Relaxed point defects in Ca3LaH9 (P-3m1)

Each is one defect in a periodic cell, named by the atoms that it adds and removes. Nearby atoms may have rearranged, and its site needn't be the most stable one. Unless it was free, the lattice is the bulk crystal's, which may come from another functional.

One La vacancy (Ca27H81La8, net moment 0.5 μB), relaxed in r2SCAN:
116
Lattice="7.7284 0 -9.4792 -3.8642 6.693 -9.4792 7.7284 13.3861 -9.4792" pbc="T T T"
Ca 9.471 18.883 -25.208
H 11.558 18.142 -24.734
H 9.681 16.779 -23.7
H 7.789 20.049 -23.74
H 7.74 15.475 -22.834
H 11.597 15.637 -22.676
La 7.745 17.836 -22.332
Ca 9.718 14.518 -22.207
H 7.723 13.389 -21.3
H 5.934 16.664 -21.259
H 5.737 10.126 -21.232
H 11.487 13.299 -21.233
H 9.595 16.768 -21.194
H 13.276 14.644 -19.885
H 7.706 11.112 -19.725
H 5.776 14.466 -19.75
H 9.667 14.528 -19.711
H 7.57 17.944 -19.602
Ca 9.674 10.061 -18.954
Ca 5.73 16.64 -19.03
Ca 5.726 9.94 -18.944
Ca 3.859 13.375 -18.945
La 7.737 13.353 -18.948
Ca 11.697 13.396 -18.945
H 9.685 12.248 -18.175
H 5.762 12.271 -18.156
H 7.694 15.611 -18.171
H 7.773 8.932 -18.103
H 3.884 15.583 -18.098
H 3.857 9.127 -17.984
H 13.348 12.181 -17.986
H 4.444 5.928 -17.73
H 4.819 6.581 -17.735
H 5.759 16.921 -16.764
H 9.584 10.034 -16.66
H 5.897 10.108 -16.66
H 3.85 13.471 -16.652
H 11.459 13.459 -16.65
H 7.733 13.39 -16.6
Ca 11.566 8.963 -15.708
Ca 3.834 9.138 -15.725
Ca 1.95 12.278 -15.695
Ca 5.741 12.281 -15.668
Ca 9.674 12.251 -15.663
Ca 7.736 15.695 -15.663
Ca 5.911 5.525 -15.557
La 7.689 8.949 -15.602
La 3.851 15.653 -15.592
H 2.141 7.688 -15.309
H 5.531 7.711 -15.257
H 9.731 7.73 -15.167
H 11.532 11.118 -15.209
H 3.839 11.236 -15.225
H 7.706 11.287 -15.062
H 1.822 14.468 -15.101
H 5.907 14.486 -15.123
H 9.518 14.439 -15.05
H 5.744 3.464 -14.264
H 7.645 6.729 -14.25
H 5.739 10.001 -14.258
H 1.924 9.988 -14.228
H 9.659 10.005 -14.23
H 3.84 13.424 -14.212
H 2.043 5.637 -13.334
H 5.665 5.69 -13.283
H 9.762 5.676 -13.342
H 3.841 8.804 -13.325
H 1.78 12.332 -13.34
H 5.828 12.308 -13.306
H 9.608 12.305 -13.282
H -0.034 8.895 -13.193
H 7.712 8.968 -13.211
La 7.722 4.507 -12.809
Ca 1.886 7.828 -12.791
Ca 9.606 7.86 -12.768
La 3.816 11.154 -12.831
Ca 3.86 4.43 -12.735
Ca 5.82 7.888 -12.747
Ca -0.04 11.085 -12.737
Ca 7.716 11.15 -12.651
Ca 5.751 14.519 -12.655
H 7.706 13.394 -12.233
H 5.821 3.477 -11.764
H 0.126 6.609 -11.793
H 3.849 6.708 -11.834
H 7.722 6.711 -11.756
H 1.917 10.057 -11.758
H 5.699 10.058 -11.768
H 7.725 4.486 -10.312
H -1.729 7.865 -10.339
H 1.958 7.853 -10.283
H 5.828 7.853 -10.264
H 7.791 10.951 -10.342
H 3.852 11.147 -10.32
H 3.847 4.448 -10.247
Ca 0.05 6.808 -9.564
Ca 5.838 3.248 -9.466
La 3.9 6.708 -9.488
Ca 5.855 10.158 -9.474
Ca 1.919 3.353 -9.446
H 1.927 5.613 -8.702
H 5.828 5.577 -8.698
H 3.855 8.956 -8.685
H 3.828 2.252 -8.599
H -0.177 6.644 -7.295
H 1.938 3.335 -7.179
H 5.661 3.414 -7.17
H 5.806 9.933 -7.18
H 3.864 6.694 -7.142
Ca 1.879 5.537 -6.223
La 3.84 2.231 -6.11
H 0.025 4.466 -5.715
H 3.845 4.604 -5.62
H 1.928 3.38 -4.738
H -0.033 2.198 -3.818
Ca 1.918 1.14 -3.169
